Relaxed structures from a DFT study of these cases:
- HfCl4 adsorbed on a full inhibitor layer of acetic acid (bound by AcOH + OH* → C2H3O2* + H2O; 3.8 per nm²) on a disordered RuO2 layer on Ru(0001), with 3.8 OH per nm² (a model of ruthenium's native oxide)
- the reaction [C2H3O2]* + HfCl4 → Cl* + [C2H3O2]HfCl3* at a full inhibitor layer of acetic acid (bound by AcOH + OH* → C2H3O2* + H2O; 3.8 per nm²) on a disordered RuO2 layer on Ru(0001), with 3.8 OH per nm² (a model of ruthenium's native oxide)
- HfCl4 adsorbed on a full inhibitor layer of acetic acid (bound by AcOH + OH* → C2H3O2* + H2O; 3.8 per nm²), less one molecule per cell, on a disordered RuO2 layer on Ru(0001), with 3.8 OH per nm² (a model of ruthenium's native oxide)
- the reaction HfCl4 → HfCl3* + Cl* at a full inhibitor layer of acetic acid (bound by AcOH + OH* → C2H3O2* + H2O; 3.8 per nm²), less one molecule per cell, on a disordered RuO2 layer on Ru(0001), with 3.8 OH per nm² (a model of ruthenium's native oxide)
- the reaction [C2H3O2]* + HfCl4 → Cl* + [C2H3O2]HfCl3* at a full inhibitor layer of acetic acid (bound by AcOH + OH* → C2H3O2* + H2O; 3.8 per nm²), less one molecule per cell, on a disordered RuO2 layer on Ru(0001), with 3.8 OH per nm² (a model of ruthenium's native oxide)
- the reaction O-H* + HfCl4 → O-HfCl3* + HCl at a full inhibitor layer of acetic acid (bound by AcOH + OH* → C2H3O2* + H2O; 3.8 per nm²), less one molecule per cell, on a disordered RuO2 layer on Ru(0001), with 3.8 OH per nm² (a model of ruthenium's native oxide)

They can include metastable forms and reference structures, such as a clean host or a free molecule. Learned potentials proposed many of the starting structures, and made any amorphous part.

A slab (C12Cl4H18HfO41Ru91, net moment 1.9 μB), relaxed in r2SCAN+rVV10 with the first 25 atoms held:
167
Lattice="13.485 0 0 -6.7425 11.6784 0 0 0 25" pbc="T T F"
Ru 1.348 0.779 6
Ru 4.045 0.779 6
Ru 6.742 0.779 6
Ru 9.439 0.779 6
Ru 12.136 0.779 6
Ru 0 3.114 6
Ru 2.697 3.114 6
Ru 5.394 3.114 6
Ru 8.091 3.114 6
Ru 10.788 3.114 6
Ru -1.349 5.45 6
Ru 1.348 5.45 6
Ru 4.045 5.45 6
Ru 6.742 5.45 6
Ru 9.439 5.45 6
Ru -2.697 7.786 6
Ru 0 7.786 6
Ru 2.697 7.786 6
Ru 5.394 7.786 6
Ru 8.091 7.786 6
Ru -4.046 10.121 6
Ru -1.349 10.121 6
Ru 1.348 10.121 6
Ru 4.045 10.121 6
Ru 6.742 10.121 6
Ru 5.383 1.558 8.041
Ru 6.746 3.854 8.03
Ru 9.417 3.856 8.027
Ru 2.716 6.218 8.038
Ru 5.384 6.224 8.034
Ru -2.688 6.259 8
Ru 0.008 6.256 8.033
Ru 8.083 6.26 8.012
Ru -4.054 8.558 8.021
Ru 1.351 8.591 8.031
Ru 6.743 8.554 8.036
Ru -5.39 10.92 8.043
Ru -2.697 10.903 8.046
Ru 5.379 10.884 8.036
Ru 0.012 1.583 8.062
Ru 2.7 1.566 8.094
Ru 8.095 1.55 8.079
Ru 10.77 1.552 8.05
Ru -1.347 3.911 8.066
Ru 1.343 3.876 8.063
Ru 4.053 3.88 8.079
Ru -1.338 8.587 8.062
Ru 4.076 8.575 8.07
Ru -0.009 10.876 8.07
Ru 2.7 10.869 8.077
Ru 6.785 5.407 10.006
Ru 9.449 5.476 9.981
Ru 6.774 10.239 10.048
Ru 6.705 0.74 10.122
Ru 12.152 0.76 10.067
Ru 10.643 3.029 10.123
Ru 4.098 5.431 10.126
Ru 1.342 5.475 10.054
Ru -1.369 5.7 10.089
Ru 2.741 7.74 10.079
Ru -2.732 7.805 10.107
Ru 0.051 7.792 10.136
Ru -4.071 10.133 10.052
Ru 1.309 0.799 10.178
Ru 4.088 0.847 10.197
Ru 9.452 0.811 10.159
Ru 8.085 2.995 10.236
Ru 0.015 3.111 10.219
Ru 5.476 3.054 10.165
Ru 2.643 3.151 10.22
Ru 5.42 7.671 10.166
Ru 8.189 7.788 10.156
Ru 1.258 10.049 10.202
Ru -1.367 10.119 10.238
Ru 4.231 10.017 10.266
O -1.561 4.159 11.177
O 2.667 10.697 11.41
O 9.445 2.287 11.71
O 6.97 5.152 11.92
O 9.661 5.225 11.884
O 11.765 0.864 11.983
O 2.984 7.677 12.006
O -2.371 10.097 12.037
O 6.742 0.656 12.089
O 4.157 1.188 12.149
O 1.151 5.629 12.05
O 1.269 0.881 12.205
O 2.395 3.231 12.189
O 5.589 7.389 12.163
O 8.466 7.644 12.231
Ru 6.796 8.858 12.232
O 5.057 9.896 12.176
Ru -3.898 11.447 12.245
O -0.043 2.93 12.281
O 4.16 5.187 12.275
Ru 6.479 11.321 12.427
Ru 4.26 3.136 12.479
Ru -0.202 7.207 12.501
Ru 6.948 2.514 12.745
Ru -2.876 8.102 12.657
Ru 1.883 9.181 12.707
O -5.347 10.222 12.653
Ru -2.116 5.439 12.759
Ru -0.501 10.464 12.788
Ru 8.301 5.828 13.168
Ru 2.68 6.235 13.198
Ru 1 4.104 13.345
Ru 5.819 5.814 13.278
Ru 12.062 2.025 13.448
O -1.163 8.598 13.409
O 5.735 3.724 13.563
O 8.236 3.861 13.59
O 11.141 3.721 13.666
O 1.263 7.579 13.697
O -3.319 6.563 13.832
O 0.998 10.327 13.842
Ru 9.606 2.537 13.851
O -0.439 5.382 14.158
O 7.866 1.455 14.282
O 6.737 8.887 14.337
O -3.582 11.279 14.28
O 10.753 1.075 14.413
O 4.191 6.838 14.428
O 3.435 8.972 14.428
O 6.505 11.107 14.515
O -1.334 11.358 14.458
O 7.141 6.309 14.572
O 3.584 2.911 14.654
O 2.37 4.803 14.772
C -2.502 11.439 14.927
Cl 0.403 2.439 14.995
C 4.053 8.051 14.958
C 6.821 9.976 14.977
C 3.21 3.907 15.276
C 7.422 1.411 15.576
O 9.518 2.985 15.844
O 6.525 2.117 15.957
O -2.593 4.732 16.033
H 9.146 0.222 16.05
Hf -0.837 5.852 16.086
H -5.045 10.246 16.245
H 0.845 11.102 16.227
C 4.606 8.172 16.337
C 4.114 0.04 16.393
C 8.12 0.365 16.385
H 5.538 7.617 16.42
C 7.396 9.942 16.358
C 10.031 3.937 16.499
H 3.137 0.467 16.613
Cl 1.11 7.134 16.621
Cl -2.224 7.716 16.575
H 4.726 9.216 16.613
H 4.911 0.713 16.701
C 3.642 4.186 16.671
H 4.148 5.155 16.677
H 7.371 8.94 16.776
H -2.511 10.769 16.924
H 4.318 3.41 17.016
H 3.864 7.719 17.002
H 6.901 10.666 17.003
H 2.762 4.286 17.311
H 8.076 0.635 17.438
Cl -0.254 4.361 17.849
C 9.576 4.114 17.91
H 8.75 3.45 18.146
H 9.29 5.157 18.051
H 10.428 3.922 18.567

A slab (C10Cl4H16HfO40Ru91, net moment 3.7 μB), relaxed in r2SCAN+rVV10 with the first 25 atoms held:
162
Lattice="13.485 0 0 -6.7425 11.6784 0 0 0 25" pbc="T T F"
Ru 1.348 0.779 6
Ru 4.045 0.779 6
Ru 6.742 0.779 6
Ru 9.439 0.779 6
Ru 12.136 0.779 6
Ru 0 3.114 6
Ru 2.697 3.114 6
Ru 5.394 3.114 6
Ru 8.091 3.114 6
Ru 10.788 3.114 6
Ru -1.349 5.45 6
Ru 1.348 5.45 6
Ru 4.045 5.45 6
Ru 6.742 5.45 6
Ru 9.439 5.45 6
Ru -2.697 7.786 6
Ru 0 7.786 6
Ru 2.697 7.786 6
Ru 5.394 7.786 6
Ru 8.091 7.786 6
Ru -4.046 10.121 6
Ru -1.349 10.121 6
Ru 1.348 10.121 6
Ru 4.045 10.121 6
Ru 6.742 10.121 6
Ru 5.385 1.564 8.031
Ru 1.353 3.896 8.025
Ru 9.424 3.881 8.014
Ru -2.676 6.236 8.024
Ru -0.021 6.241 8.031
Ru 2.727 6.231 8.046
Ru 8.079 6.254 8.039
Ru -4.046 8.54 8.028
Ru 1.348 8.568 8.032
Ru 6.742 8.555 8.015
Ru -5.374 10.915 8.031
Ru -2.699 10.9 8.044
Ru 5.384 10.921 8.046
Ru 0.012 1.543 8.058
Ru 10.78 1.538 8.065
Ru 2.687 1.566 8.09
Ru 8.101 1.554 8.075
Ru -1.359 3.898 8.055
Ru 4.057 3.892 8.067
Ru 6.75 3.874 8.055
Ru 5.397 6.221 8.06
Ru -1.349 8.58 8.072
Ru 4.073 8.589 8.062
Ru -0.021 10.88 8.066
Ru 2.699 10.883 8.091
Ru 9.437 5.439 10.01
Ru 1.337 5.524 10.022
Ru 6.79 10.244 10.03
Ru 6.699 0.743 10.102
Ru 5.436 3.065 10.136
Ru 10.725 3.084 10.059
Ru -0.026 3.189 10.057
Ru 6.769 5.415 10.091
Ru -2.699 7.774 10.117
Ru -0.006 7.787 10.118
Ru 2.772 7.78 10.092
Ru 1.235 10.021 10.146
Ru -4.04 10.104 10.068
Ru 1.315 0.82 10.199
Ru 4.061 0.871 10.166
Ru 9.443 0.858 10.202
Ru 12.176 0.872 10.184
Ru 8.1 3.035 10.177
Ru 2.646 3.155 10.182
Ru -1.31 5.441 10.174
Ru 4.103 5.45 10.159
Ru 5.421 7.705 10.154
Ru 8.16 7.816 10.158
Ru -1.356 10.102 10.23
Ru 4.222 10.067 10.243
O 2.6 10.751 11.356
O -0.646 4.198 11.77
O 9.192 2.178 11.857
O 9.51 5.079 11.894
O 6.68 0.574 12.035
O 1.188 5.995 11.989
O -2.449 10.122 12.03
O 4.078 1.236 12.089
O 12.009 1.266 12.148
O 2.179 3.423 12.076
O 6.79 5.174 12.066
O 5.555 7.476 12.105
O 2.991 7.836 12.065
O 1.256 1.053 12.19
O 8.409 7.726 12.194
O 4.994 10.042 12.15
Ru -3.967 11.496 12.236
Ru 6.722 8.981 12.259
Ru 6.465 11.439 12.265
Ru 4.071 3.209 12.417
O 4.148 5.248 12.376
Ru 7.135 2.406 12.642
Ru 1.778 9.281 12.623
Ru -2.171 5.451 12.684
Ru -0.231 7.425 12.666
Ru -2.962 8.154 12.654
O -5.47 10.329 12.736
Ru -0.597 10.478 12.82
Ru 0.799 4.432 13.124
Ru 8.246 5.874 13.126
Ru 2.66 6.365 13.25
O 5.592 2.913 13.418
Ru 5.716 6.082 13.429
O -1.332 8.676 13.576
O 11.056 3.791 13.71
O 8.17 3.895 13.672
O -0.55 5.792 13.75
O -3.404 6.554 13.712
O 1.316 7.761 13.814
O 0.953 10.382 13.834
Ru 9.57 2.546 13.942
Ru 11.969 2.066 14.022
O 0.162 2.904 13.969
O 12.977 0.126 14.325
O 10.458 0.927 14.307
O 7.861 1.431 14.306
O -3.67 11.402 14.263
O 4.195 7.034 14.391
O 7.23 6.994 14.449
O 3.334 2.96 14.507
O -1.423 11.39 14.469
O 6.125 9.595 14.609
O 2.148 4.87 14.722
C -2.597 11.474 14.929
C 5.972 10.739 15.051
C 2.768 3.803 15.2
H 4.09 6.85 15.338
Cl 5.777 4.844 15.531
C 7.38 1.346 15.592
O 9.682 2.994 15.919
H 9.145 0.195 16.044
O 6.437 1.97 15.98
O 11.891 2.579 16.003
H 0.858 11.062 16.288
C 8.129 0.333 16.405
Hf 7.051 6.941 16.415
C -2.732 11.658 16.409
C 10.793 2.931 16.528
C 5.519 10.978 16.453
H 4.521 10.554 16.57
H 2.985 0.228 16.668
H 12.252 0.36 16.689
H 4.71 0.75 16.73
C 2.65 3.636 16.675
Cl -4.965 8.767 16.738
H 1.636 3.28 16.882
H -2.456 10.718 16.892
H 3.38 2.916 17.034
H 6.182 10.438 17.128
H 2.772 4.599 17.17
H 8.104 0.633 17.452
Cl 5.066 7.657 17.475
Cl 8.226 5.473 17.797
C 10.814 3.29 17.977
H -2.479 4.363 18.058
H 9.848 3.091 18.432
H 11.614 2.753 18.482

A slab (C10Cl4H16HfO40Ru91, net moment 3.7 μB), relaxed in r2SCAN+rVV10 with the first 25 atoms held:
162
Lattice="13.485 0 0 -6.7425 11.6784 0 0 0 25" pbc="T T F"
Ru 1.348 0.779 6
Ru 4.045 0.779 6
Ru 6.742 0.779 6
Ru 9.439 0.779 6
Ru 12.136 0.779 6
Ru 0 3.114 6
Ru 2.697 3.114 6
Ru 5.394 3.114 6
Ru 8.091 3.114 6
Ru 10.788 3.114 6
Ru -1.349 5.45 6
Ru 1.348 5.45 6
Ru 4.045 5.45 6
Ru 6.742 5.45 6
Ru 9.439 5.45 6
Ru -2.697 7.786 6
Ru 0 7.786 6
Ru 2.697 7.786 6
Ru 5.394 7.786 6
Ru 8.091 7.786 6
Ru -4.046 10.121 6
Ru -1.349 10.121 6
Ru 1.348 10.121 6
Ru 4.045 10.121 6
Ru 6.742 10.121 6
Ru 5.385 1.564 8.031
Ru 1.353 3.896 8.025
Ru 9.424 3.881 8.014
Ru -2.677 6.236 8.025
Ru -0.021 6.241 8.031
Ru 2.728 6.231 8.046
Ru 8.08 6.254 8.039
Ru -4.046 8.54 8.028
Ru 1.348 8.568 8.032
Ru 6.742 8.555 8.015
Ru -5.374 10.915 8.032
Ru -2.698 10.9 8.043
Ru 5.385 10.922 8.046
Ru 0.012 1.544 8.057
Ru 10.78 1.539 8.065
Ru 2.687 1.566 8.091
Ru 8.101 1.554 8.075
Ru -1.359 3.898 8.055
Ru 4.057 3.892 8.067
Ru 6.751 3.874 8.055
Ru 5.397 6.22 8.06
Ru -1.349 8.579 8.072
Ru 4.073 8.589 8.062
Ru -0.021 10.88 8.066
Ru 2.699 10.883 8.091
Ru 9.437 5.439 10.01
Ru 1.337 5.524 10.023
Ru 6.79 10.245 10.03
Ru 6.699 0.742 10.101
Ru 5.438 3.065 10.137
Ru 10.724 3.084 10.06
Ru -0.026 3.19 10.057
Ru 6.77 5.416 10.09
Ru -2.7 7.775 10.117
Ru -0.006 7.787 10.118
Ru 2.772 7.78 10.092
Ru 1.236 10.02 10.147
Ru -4.04 10.106 10.066
Ru 1.316 0.82 10.199
Ru 4.06 0.871 10.166
Ru 9.443 0.858 10.201
Ru 12.177 0.872 10.184
Ru 8.099 3.033 10.178
Ru 2.646 3.155 10.182
Ru -1.309 5.441 10.174
Ru 4.103 5.449 10.159
Ru 5.42 7.705 10.154
Ru 8.161 7.816 10.157
Ru -1.357 10.101 10.231
Ru 4.222 10.067 10.242
O 2.602 10.752 11.355
O -0.645 4.199 11.771
O 9.198 2.182 11.855
O 9.51 5.081 11.894
O 6.681 0.577 12.034
O 1.188 5.996 11.99
O -2.445 10.123 12.03
O 4.079 1.236 12.089
O 12.011 1.266 12.147
O 2.181 3.423 12.076
O 6.791 5.174 12.067
O 5.556 7.476 12.104
O 2.991 7.835 12.064
O 4.996 10.042 12.15
O 1.258 1.052 12.19
O 8.41 7.726 12.191
Ru -3.964 11.496 12.237
Ru 6.723 8.98 12.257
Ru 6.467 11.439 12.262
Ru 4.073 3.209 12.417
O 4.149 5.248 12.375
Ru 7.133 2.41 12.643
Ru 1.779 9.281 12.623
Ru -2.17 5.452 12.684
Ru -0.229 7.426 12.668
Ru -2.96 8.155 12.655
O -5.47 10.328 12.733
Ru -0.593 10.48 12.818
Ru 0.8 4.433 13.125
Ru 8.246 5.876 13.126
Ru 2.661 6.365 13.25
O 5.591 2.911 13.423
Ru 5.716 6.083 13.429
O -1.329 8.679 13.576
O 11.057 3.792 13.71
O 8.17 3.897 13.672
O -3.403 6.556 13.711
O -0.55 5.793 13.751
O 1.318 7.761 13.815
O 0.957 10.387 13.833
Ru 9.571 2.547 13.94
Ru 11.97 2.066 14.021
O 0.163 2.906 13.97
O 12.979 0.129 14.322
O 10.458 0.928 14.306
O 7.862 1.434 14.306
O -3.665 11.397 14.264
O 4.196 7.038 14.389
O 7.231 6.997 14.448
O 3.335 2.961 14.508
O -1.419 11.394 14.465
O 6.128 9.6 14.618
O 2.149 4.872 14.723
C -2.592 11.472 14.928
C 5.981 10.745 15.056
C 2.766 3.802 15.2
H 4.091 6.864 15.338
Cl 5.778 4.848 15.532
C 7.381 1.349 15.593
O 9.683 2.996 15.917
H 9.147 0.201 16.044
O 6.438 1.974 15.981
O 11.892 2.58 16.002
H 0.862 11.066 16.291
C 8.132 0.338 16.407
Hf 7.05 6.952 16.412
C -2.723 11.652 16.409
C 10.795 2.934 16.526
C 5.532 10.996 16.458
H 4.5 10.653 16.552
H 2.991 0.204 16.673
H 12.34 0.372 16.71
H 4.707 0.756 16.728
C 2.641 3.633 16.674
Cl -4.965 8.776 16.732
H 1.614 3.314 16.879
H -2.428 10.717 16.89
H 3.346 2.889 17.031
H 6.138 10.394 17.134
H 2.796 4.59 17.171
H 8.107 0.639 17.452
Cl 5.061 7.666 17.467
Cl 8.221 5.485 17.799
C 10.816 3.303 17.973
H -2.494 4.379 18.045
H 9.855 3.093 18.433
H 11.626 2.781 18.478

A slab (C10H16O40Ru91, net moment 1.4 μB), relaxed in r2SCAN+rVV10 with the first 25 atoms held:
157
Lattice="13.485 0 0 -6.7425 11.6784 0 0 0 25" pbc="T T F"
Ru 1.348 0.779 6
Ru 4.045 0.779 6
Ru 6.742 0.779 6
Ru 9.439 0.779 6
Ru 12.136 0.779 6
Ru 0 3.114 6
Ru 2.697 3.114 6
Ru 5.394 3.114 6
Ru 8.091 3.114 6
Ru 10.788 3.114 6
Ru -1.349 5.45 6
Ru 1.348 5.45 6
Ru 4.045 5.45 6
Ru 6.742 5.45 6
Ru 9.439 5.45 6
Ru -2.697 7.786 6
Ru 0 7.786 6
Ru 2.697 7.786 6
Ru 5.394 7.786 6
Ru 8.091 7.786 6
Ru -4.046 10.121 6
Ru -1.349 10.121 6
Ru 1.348 10.121 6
Ru 4.045 10.121 6
Ru 6.742 10.121 6
Ru 5.38 1.563 8.034
Ru -1.357 3.899 8.049
Ru 1.356 3.894 8.028
Ru 6.746 3.86 8.034
Ru 9.421 3.874 8.017
Ru -2.667 6.239 8.019
Ru -0.014 6.242 8.035
Ru 2.722 6.236 8.042
Ru 5.386 6.238 8.036
Ru 8.092 6.267 8.016
Ru -4.045 8.542 8.032
Ru 6.74 8.548 8.025
Ru 1.351 8.57 8.04
Ru -5.378 10.914 8.031
Ru -2.697 10.901 8.048
Ru 5.381 10.917 8.049
Ru 0.011 1.539 8.062
Ru 8.101 1.548 8.083
Ru 10.773 1.54 8.071
Ru 2.686 1.555 8.093
Ru 4.055 3.89 8.066
Ru -1.341 8.578 8.077
Ru 4.078 8.585 8.08
Ru -0.023 10.879 8.069
Ru 2.701 10.888 8.098
Ru 6.786 5.419 9.998
Ru 1.347 5.519 10.03
Ru 9.455 5.45 9.988
Ru 6.785 10.231 10.029
Ru 6.686 0.749 10.11
Ru 5.453 3.068 10.144
Ru 10.742 3.1 10.053
Ru -0.027 3.186 10.055
Ru 4.094 5.453 10.126
Ru -2.698 7.774 10.116
Ru 0.006 7.784 10.137
Ru 2.775 7.772 10.111
Ru -4.046 10.111 10.063
Ru 1.311 0.805 10.219
Ru 4.054 0.866 10.189
Ru 9.425 0.861 10.228
Ru 12.161 0.863 10.183
Ru 8.084 3.016 10.185
Ru 2.644 3.151 10.169
Ru -1.31 5.448 10.173
Ru 5.427 7.691 10.198
Ru 8.166 7.812 10.168
Ru 1.231 10.024 10.158
Ru -1.365 10.095 10.238
Ru 4.22 10.059 10.246
O 2.605 10.74 11.364
O -0.685 4.148 11.763
O 8.956 2.109 11.941
O 6.941 5.118 11.9
O 9.588 5.105 11.864
O 1.24 5.925 12.013
O -2.424 10.113 12.041
O 6.615 0.66 12.06
O 4.08 1.243 12.138
O 2.216 3.348 12.08
O 3.037 7.821 12.098
O 5.001 10.026 12.149
O 1.26 1.037 12.21
O 11.975 1.229 12.157
O 5.587 7.426 12.207
O 8.412 7.707 12.232
O 4.101 5.224 12.254
Ru 6.727 8.958 12.284
Ru 6.476 11.427 12.252
Ru -3.949 11.483 12.252
Ru 4.104 3.18 12.452
Ru 1.788 9.24 12.624
Ru 6.995 2.549 12.653
Ru -2.144 5.424 12.703
Ru -0.179 7.356 12.679
Ru -2.919 8.121 12.665
O -5.453 10.322 12.718
Ru -0.57 10.509 12.814
Ru 0.762 4.314 13.105
Ru 8.262 5.834 13.119
Ru 2.728 6.314 13.249
Ru 5.786 5.801 13.27
O 5.65 3.663 13.481
O -1.273 8.655 13.544
O 11.036 3.735 13.71
O 8.186 3.915 13.662
O -3.371 6.533 13.742
O -0.509 5.71 13.771
O 1.371 7.71 13.827
O 0.986 10.392 13.818
Ru 11.905 1.998 14.028
Ru 9.514 2.518 13.955
O 0.123 2.785 13.99
O 10.358 0.883 14.331
O 7.703 1.54 14.338
O -3.651 11.322 14.297
O 6.159 11.649 14.325
O 3.404 2.833 14.486
O 7.132 6.457 14.483
O 4.337 6.617 14.474
O 6.204 9.41 14.461
O -1.402 11.386 14.486
O 2.193 4.737 14.676
C 5.924 10.523 14.939
C -2.576 11.418 14.951
C 2.68 3.605 15.126
H 4.242 6.234 15.353
C 7.195 1.548 15.599
O 6.274 2.245 15.932
O 9.662 3.05 15.916
O 11.844 2.518 16.024
H 4.196 10.627 16.112
H 8.925 0.446 16.236
H 0.665 11.244 16.247
C 5.276 10.616 16.283
H 1.202 2.872 16.404
C -2.69 11.579 16.439
C 7.866 0.53 16.474
C 10.778 2.99 16.514
C 2.229 3.239 16.502
H 4.614 0.791 16.729
H -3.732 11.653 16.738
H 5.548 11.546 16.779
H 2.862 2.463 16.919
H 5.533 9.746 16.883
H -2.222 10.717 16.918
H 2.208 4.122 17.14
H 7.705 0.783 17.52
H -2.405 4.598 17.832
C 10.831 3.537 17.905
H 9.86 3.446 18.386
H 11.608 3.039 18.482

A slab (C10H16O40Ru91, net moment 2.5 μB), relaxed in r2SCAN+rVV10 with the first 25 atoms held:
157
Lattice="13.485 0 0 -6.7425 11.6784 0 0 0 25" pbc="T T F"
Ru 1.348 0.779 6
Ru 4.045 0.779 6
Ru 6.742 0.779 6
Ru 9.439 0.779 6
Ru 12.136 0.779 6
Ru 0 3.114 6
Ru 2.697 3.114 6
Ru 5.394 3.114 6
Ru 8.091 3.114 6
Ru 10.788 3.114 6
Ru -1.349 5.45 6
Ru 1.348 5.45 6
Ru 4.045 5.45 6
Ru 6.742 5.45 6
Ru 9.439 5.45 6
Ru -2.697 7.786 6
Ru 0 7.786 6
Ru 2.697 7.786 6
Ru 5.394 7.786 6
Ru 8.091 7.786 6
Ru -4.046 10.121 6
Ru -1.349 10.121 6
Ru 1.348 10.121 6
Ru 4.045 10.121 6
Ru 6.742 10.121 6
Ru 5.384 1.563 8.038
Ru -1.353 3.898 8.046
Ru 1.355 3.893 8.028
Ru 6.743 3.854 8.03
Ru 9.418 3.871 8.023
Ru -2.668 6.238 8.022
Ru -0.019 6.242 8.037
Ru 2.719 6.239 8.042
Ru 5.384 6.238 8.031
Ru 8.096 6.266 8.014
Ru -4.043 8.543 8.031
Ru 6.742 8.546 8.024
Ru 1.349 8.572 8.043
Ru -5.376 10.915 8.03
Ru -2.696 10.902 8.048
Ru 5.383 10.92 8.044
Ru 0.015 1.544 8.062
Ru 10.784 1.541 8.055
Ru 2.689 1.558 8.092
Ru 8.1 1.557 8.088
Ru 4.051 3.89 8.068
Ru -1.342 8.581 8.078
Ru 4.077 8.588 8.076
Ru -0.022 10.878 8.07
Ru 2.693 10.877 8.086
Ru 6.784 5.422 9.986
Ru 1.342 5.519 10.028
Ru 9.455 5.461 9.993
Ru 6.784 10.23 10.021
Ru 6.695 0.749 10.117
Ru 10.707 3.065 10.067
Ru -0.033 3.194 10.062
Ru 4.092 5.455 10.124
Ru -2.698 7.776 10.115
Ru -0.002 7.783 10.139
Ru 2.774 7.776 10.111
Ru -4.047 10.111 10.066
Ru 1.321 0.807 10.225
Ru 9.457 0.848 10.186
Ru 4.064 0.876 10.188
Ru 12.18 0.866 10.178
Ru 5.479 3.062 10.154
Ru 2.63 3.157 10.169
Ru -1.315 5.444 10.179
Ru 5.423 7.698 10.183
Ru 8.168 7.815 10.166
Ru 1.231 10.027 10.161
Ru -1.362 10.106 10.247
Ru 4.213 10.069 10.238
Ru 8.081 3.009 10.254
O 2.599 10.749 11.368
O 9.49 2.335 11.684
O -0.637 4.201 11.78
O 6.918 5.17 11.884
O 9.594 5.174 11.872
O 1.222 5.957 12.014
O -2.428 10.117 12.047
O 6.671 0.687 12.086
O 4.081 1.25 12.127
O 12.034 1.247 12.138
O 2.225 3.358 12.084
O 3.008 7.821 12.104
O 5.008 10.045 12.132
O 1.273 1.047 12.219
O 4.079 5.254 12.243
O 5.562 7.462 12.192
O 8.409 7.708 12.235
Ru 6.73 8.968 12.272
Ru 6.499 11.433 12.252
Ru -3.944 11.488 12.251
Ru 4.111 3.212 12.44
Ru 1.775 9.263 12.634
Ru 6.818 2.562 12.701
Ru -2.127 5.467 12.709
Ru -0.191 7.389 12.695
Ru -2.92 8.129 12.674
O -5.445 10.315 12.74
Ru -0.579 10.519 12.827
Ru 0.827 4.372 13.137
Ru 8.242 5.842 13.114
Ru 5.762 5.844 13.258
Ru 2.685 6.332 13.268
O 5.619 3.789 13.532
O 8.151 3.895 13.576
O -1.284 8.678 13.571
O 11.027 3.756 13.672
Ru 9.511 2.53 13.802
O -0.498 5.744 13.791
O -3.379 6.545 13.757
O 0.979 10.421 13.828
O 1.348 7.753 13.855
Ru 11.913 2.033 13.985
O 0.117 2.858 13.976
O 10.363 0.9 14.197
O 7.699 1.544 14.284
O -3.654 11.369 14.292
O 6.148 11.638 14.328
O 3.42 2.866 14.517
O 7.107 6.489 14.475
O 4.303 6.626 14.487
O 6.076 9.399 14.458
O -1.408 11.444 14.484
O 2.189 4.744 14.699
H 4.544 7.547 14.673
C 5.83 10.531 14.926
C -2.583 11.516 14.943
C 3.003 3.826 15.175
C 7.259 1.56 15.57
O 9.556 3 15.786
O 6.373 2.283 15.943
O 11.749 2.528 15.976
H 4.051 10.572 16.032
H 8.958 0.356 16.084
C 5.123 10.646 16.238
H 0.645 11.269 16.276
C 4.024 0.091 16.416
C 7.936 0.525 16.417
C 10.647 2.95 16.429
H 3.022 0.445 16.645
C 3.422 4.035 16.588
H 4.063 4.922 16.589
H 4.779 0.81 16.728
H 5.314 11.613 16.7
H 3.993 3.185 16.947
H 5.411 9.826 16.892
H -2.54 10.826 16.938
H 2.558 4.252 17.215
H 7.893 0.824 17.462
C 10.622 3.447 17.84
H -2.533 4.488 17.829
H 9.612 3.408 18.24
H 11.316 2.878 18.455
